Relaxed structures from a DFT study of an O vacancy holding one H in amorphous Ga-Zn oxide (Ga:Zn = 1:2)

They can include metastable forms and reference structures, such as a clean host or a free molecule. Learned potentials proposed many of the starting structures, and made any amorphous part.

A periodic cell (Ga24HO83Zn48, charge +1), relaxed in HSE06:
156
Lattice="12.5606 0 0 0 12.5606 0 0 0 12.5606" pbc="T T T"
O 2.755 3.346 0.03
Zn 8.056 7.49 0.226
O 4.443 5.553 0.255
Ga 6.242 5.551 0.253
Zn 3.941 10.026 0.353
O 2.086 10.738 0.392
Zn 5.314 0.288 0.487
O 12.018 3.817 0.593
Zn 1.231 4.554 0.646
O 0.22 0.313 0.983
O 4.131 8.134 1.008
O 9.528 8.353 0.974
Ga 8.059 11.629 1.046
Zn 1.034 9.291 1.173
O 3.715 0.858 1.37
Ga 11.338 11.766 1.408
O 6.898 0.425 1.543
Zn 12.457 2.109 1.501
Ga 3.214 2.537 1.601
Zn 3.246 6.344 1.616
O 11.73 9.964 1.591
Zn 2.167 12.256 1.611
O 7.214 10.145 1.744
O 6.927 6.365 1.761
O 9.61 12.119 1.907
Zn 11.061 4.489 2.176
O 4.171 10.651 2.223
Zn 10.272 7.381 2.35
O 1.579 2.644 2.477
O 1.702 5.487 2.503
Zn 5.367 7.458 2.519
O 11.265 2.613 2.948
Ga 5.81 10.434 2.904
O 3.948 3.719 2.964
O 1.232 8.757 3.004
O 11.521 6.204 3.083
H 4.17 6.469 3.099
Zn 8.1 9.108 3.127
O 9.284 4.533 3.251
Zn 2.765 9.858 3.32
Zn 7.833 5.823 3.388
Zn 6.904 0.787 3.472
Zn 12 9.703 3.47
Ga 2.152 4.062 3.558
Zn 0.777 6.927 3.618
O 11.749 11.735 3.591
O 2.237 11.977 3.612
Zn 9.479 2.694 3.689
O 8.874 7.472 3.757
O 6.062 8.78 3.751
Zn 9.757 11.944 3.927
Ga 5.42 3.717 4.017
O 6.011 11.737 4.204
O 8.763 1.13 4.444
O 5.803 2.063 4.441
Zn 12.337 2.658 4.528
O 8.688 10.429 4.46
O 6.405 5.087 4.585
Ga 0.701 12.128 4.581
Zn 10.362 5.588 4.698
Zn 4.019 11.855 4.688
O 11.322 8.984 5.038
O 3.572 9.938 5.045
O 1.529 3.596 5.174
O 1.175 6.653 5.448
O 0.405 1.123 5.495
O 11.294 4.02 5.464
Zn 9.448 8.475 5.466
Zn 5.031 8.752 5.497
Zn 7.265 11.025 5.657
O 4.494 6.928 5.754
Zn 0.431 5.019 6.014
O 0.918 10.844 5.954
Ga 5.91 5.958 6.214
O 9.99 6.675 6.232
Zn 8.637 1.398 6.404
Zn 5.254 1.678 6.356
Ga 11.885 10.039 6.395
Zn 1.951 1.962 6.521
Zn 2.325 9.729 6.498
O 4.372 12.517 6.457
Zn 2.74 6.797 6.552
O 10.936 11.61 6.685
O 5.899 10.038 6.803
O 7.199 7.048 6.918
O 3.655 2.583 7.016
O 8.872 9.406 7.097
O 8.102 12.199 7.104
Zn 11.817 0.72 7.169
O 6.968 2.064 7.192
O 8.681 4.367 7.158
Zn 10.588 3.907 7.28
O 5.536 4.569 7.4
Ga 8.69 6.178 7.627
Zn 11.394 7.121 7.58
O 2.947 8.436 7.602
Ga 9.421 11.057 7.605
O 10.313 1.957 7.735
Ga 4.973 11.363 7.731
O 2.511 5.182 7.827
O 12.132 5.224 7.779
Zn 7.173 8.878 7.822
O 11.949 8.976 7.891
O 0.963 1.101 8.045
Ga 7.145 3.78 8.032
Ga 3.885 4.006 8.13
Zn 7.343 0.873 8.833
O 9.928 6.756 8.838
Ga 1.016 5.295 8.936
O 3.57 11.476 9.05
O 6.094 11.972 9.14
Zn 1.757 12.169 9.072
O 7.447 5.48 9.21
O 10.159 10.984 9.297
Zn 3.047 7.857 9.37
Ga 11.586 9.783 9.513
O 7.287 2.867 9.635
O 1.224 6.982 9.629
O 6.66 8.809 9.626
Ga 10.078 1.992 9.664
Zn 0.681 2.145 9.66
Zn 6.321 6.915 9.879
O 3.991 3.556 9.954
O 0.515 10.831 9.954
O 8.863 0.71 10.085
O 0.788 3.968 10.173
O 4.325 6.542 10.196
O 9.877 3.707 10.325
Ga 4.702 12.141 10.367
O 11.615 1.517 10.518
Ga 10.186 6.914 10.611
O 1.767 0.764 10.72
Ga 8.229 4.535 10.662
O 10.651 8.711 10.684
Zn 5.751 2.924 10.775
Zn 6.726 10.18 10.876
Ga 9.576 11.779 10.865
O 3.373 8.901 11.042
O 4.861 1.214 11.246
Zn 3.051 2.075 11.161
Zn 11.584 4.11 11.235
Zn 3.385 4.969 11.232
Zn 1.717 9.906 11.154
O 11.646 6.071 11.341
Ga 0.672 6.965 11.38
Zn 0.04 0.039 11.46
O 8.85 6.108 11.579
Ga 4.393 7.49 11.84
O 5.212 11.139 11.844
O 8.158 11.104 11.822
O 6.87 4.11 11.928
O 6.334 7.254 11.892
O 10.992 11.492 12.017
O 0.431 8.621 12.062
O 1.985 6.069 12.283
Zn 10.942 9.27 12.489
